Relaxed structures from a DFT study of Sc in place of Hf at the 180° domain wall on (010) in polar orthorhombic (Pca21) Hf0.5Zr0.5O2

They can include metastable forms and reference structures, such as a clean host or a free molecule. Learned potentials proposed many of the starting structures, and made any amorphous part.

The defect with the wall at one place (Hf35O144ScZr36, charge -1), relaxed in r2SCAN+rVV10:
216
Lattice="5.0629 5.2509 0 -5.0629 5.2509 0 -0.0001 0.0004 45.5355" pbc="T T T"
O 1.209 3.769 0
O -1.301 4.105 0.019
O 3.761 4.105 0.019
O -3.86 6.316 0.021
O 1.202 6.316 0.021
O 1.209 9.02 0
Hf 0.003 2.551 1.214
Zr -2.493 5.343 1.236
Zr 2.57 5.343 1.236
Hf 0.003 7.802 1.214
O 1.729 1.946 2.245
O 1.729 7.197 2.245
O -0.797 6.051 2.281
O 4.266 6.051 2.281
O -0.87 3.46 2.801
O -3.403 4.535 2.848
O 1.66 4.535 2.849
O -0.87 8.711 2.801
Zr -2.583 2.787 3.893
Zr 2.48 2.787 3.893
Hf -0.055 5.127 3.909
Hf -0.055 10.377 3.909
O -1.287 1.452 4.903
O -3.833 6.463 4.9
O 1.23 6.463 4.9
O -1.287 6.703 4.903
O 1.223 3.848 5.256
O -1.291 4.065 5.255
O 3.772 4.066 5.254
O 1.223 9.099 5.256
Hf -0.031 2.482 6.264
Zr -2.562 5.425 6.272
Zr 2.501 5.425 6.272
Hf -0.031 7.733 6.264
O 1.788 1.968 7.239
O 1.788 7.219 7.239
O -0.732 5.987 7.265
O 4.331 5.987 7.265
O -0.744 3.368 7.936
O -0.744 8.619 7.936
O -3.286 4.586 7.963
O 1.778 4.586 7.963
Zr -2.568 2.8 8.958
Zr 2.494 2.799 8.958
Hf -0.039 5.101 8.964
Hf -0.039 10.352 8.964
O -1.282 1.421 9.927
O -3.829 6.481 9.925
O 1.234 6.481 9.925
O -1.282 6.672 9.927
O 1.222 3.859 10.315
O -1.294 4.043 10.314
O 3.769 4.043 10.314
O 1.222 9.11 10.315
Hf -0.031 2.469 11.308
Zr -2.563 5.426 11.317
Zr 2.5 5.426 11.317
Hf -0.031 7.721 11.308
O 1.801 1.968 12.269
O -0.719 5.975 12.296
O 4.344 5.974 12.296
O 1.801 7.219 12.27
O -0.73 3.357 12.98
O -3.271 4.585 13.008
O 1.791 4.584 13.007
O -0.729 8.607 12.981
Zr -2.564 2.795 14.007
Zr 2.499 2.794 14.006
Hf -0.034 5.094 14.01
Hf -0.033 10.346 14.012
O -1.276 1.416 14.962
O -3.822 6.476 14.962
O 1.241 6.475 14.961
O -1.276 6.665 14.964
O 3.769 4.037 15.35
O 1.222 3.853 15.352
O -1.293 4.037 15.351
O 1.222 9.104 15.354
Hf -0.03 2.466 16.355
Zr -2.558 5.42 16.367
Zr 2.501 5.418 16.364
Hf -0.03 7.714 16.355
O 1.795 1.958 17.313
O -0.721 5.971 17.342
O 4.339 5.972 17.333
O 1.798 7.21 17.312
O -0.735 3.357 18.017
O -3.274 4.575 18.042
O 1.784 4.574 18.039
O -0.736 8.608 18.01
Hf -0.03 10.347 19.048
Zr -2.559 2.781 19.052
Zr 2.501 2.785 19.053
Hf -0.026 5.091 19.065
O -1.267 1.421 20.008
O -3.822 6.458 20.019
O 1.254 6.455 20.023
O -1.269 6.671 20.015
O 1.223 3.824 20.384
O -1.293 4.042 20.394
O 3.768 4.055 20.368
O 1.219 9.079 20.379
Hf -0.043 2.463 21.416
Zr -2.578 5.394 21.423
Zr 2.513 5.404 21.435
Hf -0.047 7.732 21.404
O 1.698 1.897 22.425
O 1.672 7.146 22.442
O -0.832 6.034 22.454
O 4.203 6.069 22.468
O -0.751 3.386 23.049
O -3.271 4.524 23.041
O 1.726 4.558 23.048
O -0.822 8.635 22.986
Zr -2.478 2.708 24.072
Zr 2.566 2.731 24.069
Hf 0.01 5.174 24.082
Sc 0.054 10.385 24.051
O 1.226 3.736 25.285
O -1.29 4.185 25.317
O 3.774 4.168 25.295
O -3.874 6.449 25.328
O 1.186 6.412 25.289
O -1.311 6.72 25.279
O 1.259 8.953 25.302
O -1.372 1.507 25.398
Hf -0.087 2.714 26.489
Zr -2.684 5.187 26.48
Zr 2.446 5.181 26.477
Hf -0.097 7.974 26.466
O -1.82 8.567 27.533
O -1.804 3.331 27.566
O 0.72 4.48 27.57
O 0.69 9.731 27.569
O 0.738 1.827 28.128
O -1.792 5.97 28.148
O 0.738 7.086 28.107
O 3.268 5.957 28.178
Hf -0.051 0.139 29.181
Hf -0.052 5.387 29.157
Zr -2.582 7.727 29.157
Zr 2.481 7.723 29.155
O 1.204 3.813 30.204
O -1.309 4.046 30.21
O 3.75 4.04 30.204
O 1.203 9.067 30.203
O -1.338 1.414 30.57
O -3.885 6.444 30.565
O 1.171 6.44 30.557
O -1.341 6.668 30.558
Hf -0.06 2.774 31.53
Zr -2.593 5.087 31.532
Zr 2.465 5.088 31.531
Hf -0.062 8.021 31.527
O -1.873 3.295 32.546
O -1.874 8.545 32.544
O 0.649 4.51 32.573
O 0.648 9.76 32.57
O 0.636 1.893 33.243
O 0.638 7.143 33.241
O -1.882 5.911 33.268
O 3.178 5.909 33.27
Hf -0.06 0.15 34.227
Hf -0.06 5.402 34.23
Zr -2.592 7.701 34.218
Zr 2.471 7.699 34.219
O 1.204 3.828 35.236
O -1.312 4.017 35.234
O 3.75 4.016 35.234
O 1.203 9.078 35.234
O -1.33 1.395 35.62
O -3.877 6.448 35.618
O 1.186 6.449 35.618
O -1.33 6.646 35.619
Hf -0.054 2.77 36.575
Zr -2.588 5.075 36.58
Zr 2.475 5.074 36.58
Hf -0.054 8.021 36.575
O -1.868 3.289 37.586
O 0.654 4.502 37.613
O -1.867 8.54 37.586
O 0.654 9.753 37.613
O 0.636 1.886 38.281
O -1.884 5.905 38.307
O 3.179 5.905 38.307
O 0.636 7.137 38.281
Hf -0.066 0.139 39.275
Hf -0.066 5.39 39.275
Zr -2.598 7.698 39.266
Zr 2.465 7.698 39.266
O 1.197 3.807 40.295
O -1.317 4.026 40.293
O 3.746 4.025 40.293
O 1.198 9.058 40.295
O -1.331 1.412 40.647
O -3.878 6.418 40.644
O 1.185 6.418 40.644
O -1.331 6.663 40.647
Hf -0.043 2.746 41.63
Zr -2.577 5.086 41.646
Zr 2.486 5.086 41.646
Hf -0.043 7.997 41.63
O -1.75 3.343 42.704
O -1.75 8.594 42.704
O 0.78 4.406 42.752
O 0.78 9.657 42.752
O 0.694 1.819 43.263
O -1.831 5.928 43.3
O 3.232 5.928 43.3
O 0.694 7.07 43.263
Zr 2.386 2.531 44.301
Hf -0.109 5.321 44.324
Hf 4.954 5.321 44.324
Zr 2.386 7.782 44.301
O -1.315 1.559 45.525
O -1.314 6.81 45.525

The defect with the wall at one place (Hf35O144ScZr36, charge -1), relaxed in r2SCAN+rVV10:
216
Lattice="5.0629 5.2509 0 -5.0629 5.2509 0 -0.0001 0.0004 45.5355" pbc="T T T"
O 1.219 3.764 -0.002
O -1.29 4.104 0.024
O 3.773 4.104 0.024
O -3.856 6.313 0.021
O 1.206 6.313 0.021
O 1.219 9.015 -0.002
Hf 0.006 2.551 1.212
Zr -2.487 5.344 1.235
Zr 2.576 5.344 1.235
Hf 0.006 7.802 1.212
O 1.734 1.95 2.244
O 1.734 7.201 2.244
O -0.793 6.054 2.281
O 4.27 6.055 2.281
O -0.864 3.462 2.803
O -3.398 4.541 2.85
O -0.864 8.713 2.803
O 1.665 4.541 2.85
Zr -2.582 2.792 3.892
Zr 2.481 2.792 3.892
Hf -0.053 5.131 3.909
Hf -0.053 10.382 3.909
O -1.287 1.458 4.904
O -3.834 6.469 4.901
O 1.229 6.469 4.901
O -1.287 6.709 4.904
O 1.224 3.853 5.257
O -1.291 4.072 5.256
O 3.772 4.072 5.256
O 1.224 9.104 5.257
Hf -0.034 2.49 6.265
Zr -2.564 5.432 6.272
Zr 2.499 5.432 6.272
Hf -0.034 7.741 6.265
O 1.785 1.975 7.241
O 1.785 7.226 7.241
O -0.736 5.996 7.267
O 4.327 5.996 7.267
O -0.749 3.376 7.939
O -0.749 8.627 7.939
O -3.291 4.595 7.965
O 1.772 4.595 7.965
Zr -2.576 2.81 8.959
Zr 2.487 2.81 8.959
Hf -0.045 5.111 8.966
Hf -0.046 10.362 8.965
O -1.291 1.432 9.93
O -3.838 6.492 9.928
O 1.225 6.492 9.928
O -1.291 6.683 9.93
O 1.214 3.87 10.318
O -1.302 4.055 10.316
O 3.761 4.054 10.316
O 1.214 9.121 10.318
Hf -0.043 2.482 11.311
Zr -2.573 5.438 11.319
Zr 2.49 5.438 11.319
Hf -0.042 7.734 11.311
O 1.789 1.981 12.272
O -0.732 5.989 12.3
O 4.332 5.988 12.299
O 1.789 7.232 12.273
O -0.744 3.37 12.984
O -3.286 4.6 13.011
O 1.776 4.6 13.011
O -0.743 8.621 12.985
Zr -2.582 2.812 14.009
Zr 2.482 2.811 14.008
Hf -0.051 5.109 14.014
Hf -0.051 10.361 14.015
O -1.296 1.431 14.964
O -3.841 6.495 14.964
O 1.221 6.494 14.963
O -1.295 6.68 14.966
O 1.204 3.872 15.357
O -1.312 4.053 15.356
O 3.75 4.052 15.355
O 1.204 9.124 15.359
Hf -0.051 2.484 16.358
Zr -2.579 5.441 16.368
Zr 2.482 5.439 16.365
Hf -0.05 7.731 16.358
O 1.782 1.984 17.309
O -0.736 5.986 17.34
O 4.327 5.986 17.329
O 1.785 7.235 17.308
O -0.755 3.373 18.026
O 1.764 4.601 18.049
O -0.755 8.623 18.021
O -3.297 4.602 18.052
Zr -2.597 2.813 19.056
Zr 2.465 2.814 19.057
Hf -0.06 5.108 19.07
Hf -0.065 10.361 19.055
O 1.203 1.248 20
O -1.308 1.428 19.986
O 1.213 6.498 20.004
O -1.309 6.68 20.004
O 1.191 3.873 20.398
O -1.328 4.045 20.406
O 3.735 4.053 20.386
O 1.186 9.128 20.399
Hf -0.065 2.466 21.404
Zr -2.601 5.439 21.411
Zr 2.489 5.449 21.418
Hf -0.072 7.743 21.403
O 1.77 1.985 22.35
O -0.752 5.985 22.371
O 4.288 6.005 22.365
O 1.752 7.233 22.361
O -0.741 3.364 23.086
O -3.253 4.598 23.095
O 1.747 4.611 23.098
O -0.788 8.611 23.055
Zr -2.599 2.827 24.078
Zr 2.474 2.831 24.076
Hf -0.071 5.12 24.076
Sc -0.045 10.359 24.065
O 1.192 1.274 25.085
O -1.355 1.473 25.119
O 1.181 6.503 25.071
O -1.323 6.684 25.067
O 1.19 3.88 25.442
O -1.315 4.097 25.438
O 3.732 4.056 25.46
O 1.216 9.105 25.46
Hf -0.078 2.504 26.39
Zr -2.633 5.439 26.405
Zr 2.471 5.433 26.406
Hf -0.084 7.773 26.394
O 1.6 1.898 27.521
O 1.596 7.146 27.518
O -0.937 6.137 27.561
O 4.137 6.133 27.579
O -0.785 3.46 28.042
O -3.321 4.578 28.094
O 1.75 4.574 28.088
O -0.775 8.705 28.059
Zr -2.453 2.723 29.047
Zr 2.612 2.722 29.054
Hf 0.031 5.192 29.072
Hf 0.03 10.442 29.094
O -1.33 1.488 30.345
O 1.267 3.683 30.313
O -1.245 4.188 30.346
O -1.33 6.738 30.346
O 1.268 8.933 30.316
O 3.813 4.186 30.356
O -3.883 6.384 30.384
O 1.177 6.382 30.377
Hf -0.068 2.694 31.512
Zr -2.633 5.149 31.531
Zr 2.421 5.153 31.532
Hf -0.069 7.943 31.514
O -1.795 3.296 32.575
O 0.731 4.438 32.612
O -1.794 8.547 32.578
O 0.734 9.69 32.613
O 0.764 1.798 33.148
O 0.768 7.046 33.146
O -1.761 5.942 33.191
O 3.301 5.942 33.19
Hf -0.028 0.112 34.21
Hf -0.028 5.363 34.212
Zr -2.563 7.703 34.193
Zr 2.501 7.704 34.193
O 1.222 3.787 35.242
O -1.294 4.023 35.239
O 3.769 4.024 35.24
O 1.222 9.038 35.242
O -1.316 1.395 35.592
O -3.864 6.416 35.591
O 1.199 6.417 35.591
O -1.316 6.646 35.592
Hf -0.041 2.747 36.57
Zr -2.574 5.066 36.575
Zr 2.489 5.066 36.575
Hf -0.041 7.998 36.57
O -1.84 3.28 37.588
O 0.681 4.481 37.615
O -1.84 8.531 37.589
O 0.681 9.731 37.615
O 0.667 1.863 38.267
O -1.854 5.898 38.293
O 3.209 5.898 38.294
O 0.667 7.114 38.267
Hf -0.049 0.123 39.268
Hf -0.049 5.374 39.268
Zr -2.582 7.689 39.259
Zr 2.481 7.689 39.26
O 1.212 3.791 40.295
O -1.303 4.018 40.293
O 3.76 4.018 40.293
O 1.212 9.042 40.295
O -1.318 1.404 40.641
O -3.865 6.403 40.638
O 1.198 6.403 40.638
O -1.318 6.654 40.641
Hf -0.03 2.734 41.626
Zr -2.564 5.076 41.644
Zr 2.499 5.076 41.644
Hf -0.03 7.985 41.626
O -1.728 3.337 42.707
O -1.728 8.588 42.707
O 0.802 4.389 42.758
O 0.802 9.64 42.758
O 0.711 1.803 43.256
O -1.816 5.922 43.296
O 3.247 5.922 43.296
O 0.711 7.054 43.256
Zr 2.392 2.527 44.295
Hf -0.098 5.313 44.322
Hf 4.965 5.313 44.322
Zr 2.392 7.778 44.295
O -1.309 1.557 45.521
O -1.309 6.808 45.521
